Relaxed structures from a DFT study of atomic O adsorbed on Al-terminated RuAl(100) precovered with 16.7 O per nm²

They can include metastable forms and reference structures, such as a clean host or a free molecule. Learned potentials proposed many of the starting structures, and made any amorphous part.

A slab (Al48O19Ru36), relaxed in rev-vdW-DF2 with the first 48 atoms held:
103
Lattice="10.7907 0 0 -4.1503 9.9606 0 0 0 25" pbc="T T F"
Al 0 0 6
Al 4.15 0.83 6
Al 8.3 1.66 6
Al 1.66 2.49 6
Al 5.81 3.32 6
Al -0.83 4.15 6
Al 3.32 4.98 6
Al 7.471 5.81 6
Al 0.83 6.64 6
Al 4.98 7.471 6
Al -1.66 8.3 6
Al 2.49 9.131 6
Ru 2.075 0.415 7.496
Ru 6.225 1.245 7.496
Ru -0.415 2.075 7.496
Ru 3.735 2.905 7.496
Ru 7.886 3.735 7.496
Ru 1.245 4.565 7.496
Ru 5.395 5.395 7.496
Ru -1.245 6.225 7.496
Ru 2.905 7.056 7.496
Ru 7.055 7.886 7.496
Ru 0.415 8.716 7.496
Ru 4.565 9.546 7.496
Al 0 0 8.993
Al 4.15 0.83 8.993
Al 8.3 1.66 8.993
Al 1.66 2.49 8.993
Al 5.81 3.32 8.993
Al -0.83 4.15 8.993
Al 3.32 4.98 8.993
Al 7.471 5.81 8.993
Al 0.83 6.64 8.993
Al 4.98 7.471 8.993
Al -1.66 8.3 8.993
Al 2.49 9.131 8.993
Ru 2.075 0.415 10.489
Ru 6.225 1.245 10.489
Ru -0.415 2.075 10.489
Ru 3.735 2.905 10.489
Ru 7.886 3.735 10.489
Ru 1.245 4.565 10.489
Ru 5.395 5.395 10.489
Ru -1.245 6.225 10.489
Ru 2.905 7.056 10.489
Ru 7.055 7.886 10.489
Ru 0.415 8.716 10.489
Ru 4.565 9.546 10.489
Al 5.755 3.257 11.944
Al 7.508 5.798 11.901
Al 0.827 6.605 11.898
Al 5.058 7.519 11.932
Al -1.629 8.289 11.927
Al 4.163 0.798 11.99
Al 8.288 1.604 11.971
Al 1.654 2.596 11.981
Al -0.806 4.21 11.953
Al 3.303 4.883 12.017
Al 2.51 9.242 11.975
Al 6.567 9.898 11.955
Ru 2.959 7.131 13.274
Ru 1.899 0.434 13.36
Ru -0.41 2.104 13.397
Ru 7.848 3.741 13.365
Ru 5.434 5.398 13.359
Ru 7.153 7.765 13.387
Ru 0.505 8.594 13.379
Ru 6.217 1.325 13.542
Ru 3.708 2.776 13.452
Ru -1.201 6.256 13.521
Ru 4.563 9.491 13.484
Ru 1.232 4.752 13.585
O 9.229 3.115 14.773
O 4.339 6.518 14.768
O 6.522 4.46 14.906
O -1.191 9.392 14.892
O 0.788 1.335 14.957
O -2.603 6.797 15.02
Al 4.433 0.472 15.17
O -0.011 5.75 15.235
Al 1.921 2.75 15.405
Al 2.756 8.507 15.401
O 3.621 2 15.633
Al 5.107 3.315 15.559
Al 3.052 5.471 15.561
Al 5.646 7.618 15.69
O 4.457 9.012 15.716
Al 10.141 0.397 15.777
O 6.395 2.071 15.878
Al -0.591 4.196 15.978
Al -2.162 8.309 15.977
O 1.177 9.105 16.01
Al 7.406 5.51 16.091
Al 8.094 2.518 16.179
Al 0.505 7.306 16.219
O 6.979 8.937 16.191
O 2.259 6.911 16.328
O 4.027 4.363 16.433
O 0.898 3.551 16.562
O 9.266 1.455 16.813
O 8.525 4.282 16.761
O 6.214 6.457 16.842
O -0.973 7.643 17.039

A slab (Al48O18Ru36), relaxed in rev-vdW-DF2 with the first 48 atoms held:
102
Lattice="10.7907 0 0 -4.1503 9.9606 0 0 0 25" pbc="T T F"
Al 0 0 6
Al 4.15 0.83 6
Al 8.3 1.66 6
Al 1.66 2.49 6
Al 5.81 3.32 6
Al -0.83 4.15 6
Al 3.32 4.98 6
Al 7.471 5.81 6
Al 0.83 6.64 6
Al 4.98 7.471 6
Al -1.66 8.3 6
Al 2.49 9.131 6
Ru 2.075 0.415 7.496
Ru 6.225 1.245 7.496
Ru -0.415 2.075 7.496
Ru 3.735 2.905 7.496
Ru 7.886 3.735 7.496
Ru 1.245 4.565 7.496
Ru 5.395 5.395 7.496
Ru -1.245 6.225 7.496
Ru 2.905 7.056 7.496
Ru 7.055 7.886 7.496
Ru 0.415 8.716 7.496
Ru 4.565 9.546 7.496
Al 0 0 8.993
Al 4.15 0.83 8.993
Al 8.3 1.66 8.993
Al 1.66 2.49 8.993
Al 5.81 3.32 8.993
Al -0.83 4.15 8.993
Al 3.32 4.98 8.993
Al 7.471 5.81 8.993
Al 0.83 6.64 8.993
Al 4.98 7.471 8.993
Al -1.66 8.3 8.993
Al 2.49 9.131 8.993
Ru 2.075 0.415 10.489
Ru 6.225 1.245 10.489
Ru -0.415 2.075 10.489
Ru 3.735 2.905 10.489
Ru 7.886 3.735 10.489
Ru 1.245 4.565 10.489
Ru 5.395 5.395 10.489
Ru -1.245 6.225 10.489
Ru 2.905 7.056 10.489
Ru 7.055 7.886 10.489
Ru 0.415 8.716 10.489
Ru 4.565 9.546 10.489
Al 5.754 3.254 11.94
Al -0.809 4.2 11.944
Al 7.513 5.804 11.904
Al 0.819 6.6 11.902
Al 5.044 7.516 11.938
Al -1.63 8.284 11.934
Al 4.171 0.807 11.984
Al 8.291 1.601 11.966
Al 1.655 2.602 11.976
Al 3.302 4.898 12.017
Al 2.514 9.243 11.966
Al 6.565 9.892 11.959
Ru 1.916 0.452 13.339
Ru 5.445 5.387 13.346
Ru 2.92 7.155 13.297
Ru -0.414 2.095 13.388
Ru 3.71 2.785 13.447
Ru 7.843 3.733 13.359
Ru 7.149 7.772 13.393
Ru 0.517 8.597 13.389
Ru 6.228 1.316 13.53
Ru -1.198 6.23 13.514
Ru 4.558 9.485 13.49
Ru 1.228 4.725 13.58
O 4.346 6.508 14.743
O 9.208 3.082 14.77
O -1.131 9.446 14.842
O 0.802 1.327 14.936
O 6.513 4.442 14.907
O -2.582 6.75 15.036
Al 4.496 0.515 15.203
O -0.034 5.65 15.214
Al 1.92 2.75 15.41
Al 2.745 8.572 15.438
Al 3.038 5.473 15.521
O 3.625 2.02 15.635
Al 5.089 3.331 15.564
Al 10.164 0.369 15.747
Al 5.655 7.587 15.68
O 4.478 8.986 15.732
O 6.363 2.059 15.886
Al -2.066 8.289 15.898
Al -0.601 4.117 15.996
Al 0.442 7.329 16.041
Al 7.399 5.475 16.094
O 7.034 8.9 16.107
O 1.197 9.181 16.116
Al 8.076 2.474 16.167
O 2.213 6.929 16.23
O 4.008 4.389 16.43
O 0.882 3.483 16.598
O 9.273 1.424 16.785
O 8.51 4.239 16.772
O 6.221 6.438 16.849
